Relaxed crystal structures

Lu2In (P63/mmc), relaxed in PBE:
{"group": "P6_3/mmc", "cell": {"a": 5.276, "c": 6.588}, "sites": [["Lu", "2a", 0, 0, 0], ["Lu", "2d", "1/3", "2/3", 0.75], ["In", "2c", "1/3", "2/3", 0.25]]}

Lu3In5 (Cmcm), relaxed in PBE:
{"group": "Cmcm", "cell": {"a": 9.751, "b": 7.979, "c": 10.294}, "sites": [["Lu", "4c", 0, 0.6059, 0.25], ["Lu", "8e", 0.2082, 0, 0], ["In", "4c", 0, -0.0029, 0.25], ["In", "8f", 0, 0.3022, 0.4591], ["In", "8g", 0.2209, 0.2855, 0.25]]}

LuIn (P4/mmm), relaxed in PBE:
{"group": "P4/mmm", "cell": {"a": 3.413, "c": 4.324}, "sites": [["Lu", "1a", 0, 0, 0], ["In", "1d", 0.5, 0.5, 0.5]]}

LuMgIn (P-62m), relaxed in PBE:
{"group": "P-62m", "cell": {"a": 7.419, "c": 4.642}, "sites": [["Lu", "3f", 0.5622, 0, 0], ["Mg", "3g", 0.2416, 0, 0.5], ["In", "2d", "1/3", "2/3", 0.5], ["In", "1a", 0, 0, 0]]}

BaLu2In3 (I4/mmm), relaxed in PBE:
{"group": "I4/mmm", "cell": {"a": 4.717, "c": 36.396}, "sites": [["In", "4c", 0, 0.5, 0], ["Lu", "4e", 0, 0, 0.061], ["Lu", "4e", 0, 0, 0.4388], ["In", "8g", 0, 0.5, 0.1237], ["Ba", "4e", 0, 0, 0.1972]]}

CsLu2In3 (I4/mmm), no spin, relaxed in PBE:
{"group": "I4/mmm", "cell": {"a": 4.759, "c": 40.165}, "sites": [["In", "4c", 0, 0.5, 0], ["Lu", "4e", 0, 0, 0.055], ["Lu", "4e", 0, 0, 0.445], ["In", "8g", 0, 0.5, 0.1103], ["Cs", "4e", 0, 0, 0.1888]]}

BaLu4In5 (P4/mmm), relaxed in PBE:
{"group": "P4/mmm", "cell": {"a": 3.801, "c": 19.096}, "sites": [["Ba", "1a", 0, 0, 0], ["In", "2h", 0.5, 0.5, 0.1301], ["Lu", "2g", 0, 0, 0.2217], ["In", "2h", 0.5, 0.5, 0.3149], ["Lu", "2g", 0, 0, 0.4073], ["In", "1d", 0.5, 0.5, 0.5]]}

CsLu4In5 (P4/mmm), relaxed in PBE:
{"group": "P4/mmm", "cell": {"a": 3.784, "c": 20.016}, "sites": [["Cs", "1a", 0, 0, 0], ["In", "2h", 0.5, 0.5, 0.1472], ["Lu", "2g", 0, 0, 0.2321], ["In", "2h", 0.5, 0.5, 0.3223], ["Lu", "2g", 0, 0, 0.411], ["In", "1d", 0.5, 0.5, 0.5]]}

RbLu4In5 (P4/mmm), relaxed in PBE:
{"group": "P4/mmm", "cell": {"a": 3.781, "c": 19.691}, "sites": [["Rb", "1a", 0, 0, 0], ["In", "2h", 0.5, 0.5, 0.1406], ["Lu", "2g", 0, 0, 0.2271], ["In", "2h", 0.5, 0.5, 0.3189], ["Lu", "2g", 0, 0, 0.4092], ["In", "1d", 0.5, 0.5, 0.5]]}

Cs2Lu6In9 (Cmmm), relaxed in PBE:
{"group": "Cmmm", "cell": {"a": 5.227, "b": 15.729, "c": 13.456}, "sites": [["Cs", "4i", 0, 0.3564, 0], ["In", "4l", 0, 0.5, 0.2353], ["In", "8n", 0, 0.1658, 0.2274], ["Lu", "4k", 0, 0, 0.3613], ["Lu", "8n", 0, 0.3322, 0.3613], ["In", "2c", 0.5, 0, 0.5], ["In", "4j", 0, 0.1661, 0.5]]}

CsLu2In8 (P4/mmm), no spin, relaxed in PBE:
{"group": "P4/mmm", "cell": {"a": 4.542, "c": 16.161}, "sites": [["Cs", "1a", 0, 0, 0], ["In", "4i", 0, 0.5, 0.2058], ["Lu", "2g", 0, 0, 0.3604], ["In", "2h", 0.5, 0.5, 0.3496], ["In", "2e", 0, 0.5, 0.5]]}

Lu5In3 (P63/mcm), relaxed in PBE:
{"group": "P6_3/mcm", "cell": {"a": 8.877, "c": 6.394}, "sites": [["Lu", "4d", "1/3", "2/3", 0], ["Lu", "6g", 0.2354, 0, 0.25], ["In", "6g", 0.5983, 0, 0.25]]}
